Relaxed structures from a DFT study of Ru(EtCp)2 adsorbed on bare anatase TiO2(101)

They can include metastable forms and reference structures, such as a clean host or a free molecule. Learned potentials proposed many of the starting structures, and made any amorphous part.

A slab (C14H18O160RuTi80), relaxed in r2SCAN+rVV10 with the first 60 atoms held:
273
Lattice="15.2732 0 0 -6.3596 12.6643 0 0 0 37" pbc="T T F"
O 1.022 1.132 5
O 8.659 1.132 5
O -1.777 3.665 5
O 5.859 3.665 5
O 3.06 6.198 5
O 10.697 6.198 5
O 0.261 8.731 5
O 7.897 8.731 5
O -2.538 11.264 5
O 5.098 11.264 5
O 3.832 1.424 5.66
O 11.469 1.424 5.66
O 1.033 3.957 5.66
O 8.669 3.957 5.66
O -1.767 6.49 5.66
O 5.87 6.49 5.66
O 3.071 9.023 5.66
O 10.707 9.023 5.66
O 0.272 11.556 5.66
O 7.908 11.556 5.66
Ti 2.092 2.314 5.878
Ti 9.729 2.314 5.878
Ti -0.707 4.847 5.878
Ti 6.929 4.847 5.878
Ti -3.506 7.38 5.878
Ti 4.13 7.38 5.878
Ti 1.331 9.913 5.878
Ti 8.968 9.913 5.878
Ti -1.468 12.445 5.878
Ti 6.168 12.445 5.878
Ti 0.23 0.257 6.408
Ti 7.866 0.257 6.408
O 6.208 1.238 6.402
O 13.845 1.238 6.402
Ti 5.067 2.79 6.408
Ti 12.704 2.79 6.408
O 3.409 3.77 6.402
O 11.046 3.77 6.402
Ti 2.268 5.323 6.408
Ti 9.905 5.323 6.408
O 0.61 6.303 6.402
O 8.247 6.303 6.402
Ti -0.531 7.856 6.408
Ti 7.105 7.856 6.408
O -2.189 8.836 6.402
O 5.447 8.836 6.402
Ti -3.331 10.389 6.408
Ti 4.306 10.389 6.408
O -4.988 11.369 6.402
O 2.648 11.369 6.402
O 1.455 1.611 7.378
O 9.092 1.611 7.378
O -1.344 4.144 7.378
O 6.293 4.144 7.378
O 3.494 6.676 7.378
O 11.13 6.676 7.378
O 0.694 9.209 7.378
O 8.331 9.209 7.378
O -2.105 11.742 7.378
O 5.532 11.742 7.378
O 4.783 2.473 8.449
O 12.418 2.473 8.448
O 1.984 5.007 8.448
O 9.618 5.006 8.45
O -0.816 7.54 8.448
O -3.616 10.072 8.448
O 1.222 12.604 8.45
O 8.858 12.604 8.448
O 6.819 7.538 8.451
O 4.02 10.07 8.452
Ti 1.117 1.234 9.321
Ti 8.752 1.236 9.322
Ti -1.685 3.769 9.32
Ti 5.954 3.769 9.322
Ti 3.155 6.302 9.319
Ti 10.789 6.302 9.322
Ti 0.357 8.835 9.321
Ti 7.989 8.832 9.322
Ti -2.443 11.366 9.321
Ti 5.19 11.364 9.323
O 2.784 0.265 9.385
O 10.419 0.265 9.385
O -0.017 2.797 9.384
O 7.62 2.799 9.385
O 4.821 5.332 9.386
O 12.456 5.331 9.385
O 2.023 7.864 9.386
O 9.657 7.864 9.386
O -0.776 10.397 9.385
O 6.858 10.396 9.386
O 5.191 0.112 9.924
O 12.826 0.111 9.924
O 2.391 2.644 9.921
O 10.027 2.644 9.924
O -0.409 5.178 9.919
O 7.227 5.177 9.928
O -3.209 7.711 9.922
O 4.429 7.71 9.927
O 1.63 10.242 9.928
O 9.265 10.243 9.922
Ti 4.046 1.661 9.987
Ti 11.682 1.66 9.986
Ti 1.244 4.191 9.985
Ti 8.884 4.194 9.989
Ti -1.554 6.727 9.985
Ti 6.084 6.726 9.994
Ti -4.353 9.261 9.987
Ti 3.285 9.259 9.995
Ti 0.486 11.793 9.989
Ti 8.121 11.792 9.987
O 0.403 0.446 10.844
O 8.039 0.449 10.847
O 5.239 2.982 10.846
O 12.873 2.982 10.844
O 2.441 5.516 10.846
O 10.074 5.516 10.846
O -0.358 8.047 10.845
O 7.276 8.046 10.849
O -3.158 10.579 10.845
O 4.476 10.579 10.849
O 0.961 3.878 11.944
O -1.837 6.412 11.948
O 3.762 1.346 11.952
O 11.395 1.344 11.952
O 8.598 3.877 11.955
O 5.794 6.41 11.961
O 3 8.938 11.963
O 10.635 8.945 11.952
O 0.202 11.477 11.955
O 7.837 11.475 11.953
Ti 0.119 0.129 12.809
Ti 7.754 0.133 12.813
Ti 4.957 2.667 12.811
Ti 12.587 2.668 12.807
Ti 2.159 5.202 12.798
Ti 9.788 5.2 12.812
Ti -0.641 7.733 12.807
Ti 6.988 7.73 12.815
Ti -3.442 10.263 12.81
Ti 4.19 10.26 12.817
O 6.611 1.683 12.876
O 14.244 1.68 12.864
O 3.812 4.217 12.877
O 11.444 4.216 12.873
O 1.013 6.748 12.879
O 8.644 6.749 12.878
O -1.786 9.282 12.874
O 5.847 9.281 12.879
O -4.586 11.813 12.874
O 3.049 11.813 12.877
O 1.38 1.526 13.407
O 9.017 1.528 13.417
O -1.422 4.062 13.406
O 6.218 4.061 13.418
O 3.415 6.591 13.435
O 11.053 6.597 13.409
O 0.619 9.127 13.416
O 8.254 9.127 13.416
O -2.179 11.66 13.412
O 5.456 11.66 13.416
Ti 3.049 0.559 13.475
Ti 10.684 0.556 13.477
Ti 0.239 3.083 13.464
Ti 7.886 3.091 13.482
Ti -2.554 5.626 13.47
Ti 5.085 5.623 13.493
Ti 2.285 8.156 13.497
Ti 9.92 8.16 13.477
Ti -0.513 10.691 13.479
Ti 7.122 10.69 13.478
O 4.222 1.853 14.348
O 11.855 1.855 14.348
O 1.417 4.38 14.334
O -1.383 6.923 14.343
O -4.181 9.454 14.349
O 8.295 11.987 14.349
O 9.055 4.389 14.353
O 6.255 6.923 14.357
O 3.458 9.453 14.359
O 0.661 11.986 14.352
O 2.716 0.182 15.42
O 10.347 0.185 15.424
O -0.098 2.708 15.402
O 7.548 2.717 15.426
O 4.764 5.237 15.439
O 12.378 5.256 15.412
O 1.933 7.799 15.444
O 9.584 7.784 15.423
O -0.849 10.317 15.423
O 6.785 10.319 15.424
Ti 1.153 4.083 16.334
O 5.597 0.558 16.395
O 13.232 0.564 16.393
Ti 3.94 1.543 16.391
Ti 11.576 1.546 16.385
O 2.806 3.095 16.381
O 10.43 3.096 16.395
Ti 8.771 4.075 16.397
O -0.007 5.63 16.377
O 7.632 5.628 16.4
Ti -1.661 6.61 16.379
Ti 5.972 6.608 16.4
O -2.805 8.164 16.384
O 4.832 8.162 16.401
Ti -4.462 9.14 16.392
Ti 3.171 9.137 16.406
O 2.037 10.694 16.403
O 9.671 10.693 16.395
Ti 0.378 11.671 16.396
Ti 8.013 11.678 16.39
Ti -0.72 2.023 16.922
Ti 6.914 2.012 16.926
Ti 4.118 4.544 16.947
Ti 11.745 4.558 16.913
Ti 8.947 7.084 16.922
Ti -1.49 9.615 16.92
Ti 6.15 9.619 16.925
Ti -4.285 12.149 16.917
Ti 3.356 12.15 16.927
Ti 1.307 7.084 16.953
O 0.339 0.376 17.13
O 12.811 2.916 17.124
O 2.377 5.448 17.089
O 10.006 5.441 17.149
O 7.21 7.975 17.148
O -3.229 10.504 17.15
O 7.972 0.371 17.151
O 5.175 2.897 17.156
O -0.438 7.972 17.153
O 4.412 10.507 17.152
O 3.139 0.673 17.8
O 10.789 0.672 17.8
O 0.373 3.214 17.758
O 7.982 3.199 17.804
O -2.455 5.74 17.789
O 5.185 5.742 17.813
O 2.389 8.265 17.818
O 10.022 8.263 17.802
O -0.418 10.796 17.802
O 7.222 10.804 17.802
H 0.084 5.239 18.846
H 3.077 4.599 19.259
H 13.005 1.117 19.447
H -0.676 1.937 19.495
H 12.424 3.464 19.527
H 3.715 3.017 19.808
H 14.446 0.223 19.926
H 1.28 2.933 19.916
C 0.248 5.563 19.863
C 13.955 1.195 19.983
H -0.909 7.478 19.986
C 3.177 3.918 20.112
C -0.312 6.726 20.478
C 1.778 3.58 20.638
C 12.482 3.751 20.566
H 11.408 5.716 20.635
H 3.777 4.449 20.853
C 0.954 4.808 20.863
C 11.947 4.937 21.154
C 13.733 1.619 21.431
Ru -1.166 4.948 21.387
H 1.862 3.022 21.575
C 13.134 2.984 21.583
H 13.07 0.891 21.913
C 0.043 6.701 21.861
H -0.593 1.578 21.978
C 0.82 5.525 22.094
C 12.267 4.913 22.546
H -0.227 7.441 22.598
C 13.005 3.717 22.807
H 1.244 5.223 23.04
H 12.002 5.667 23.271
H 13.385 3.403 23.768
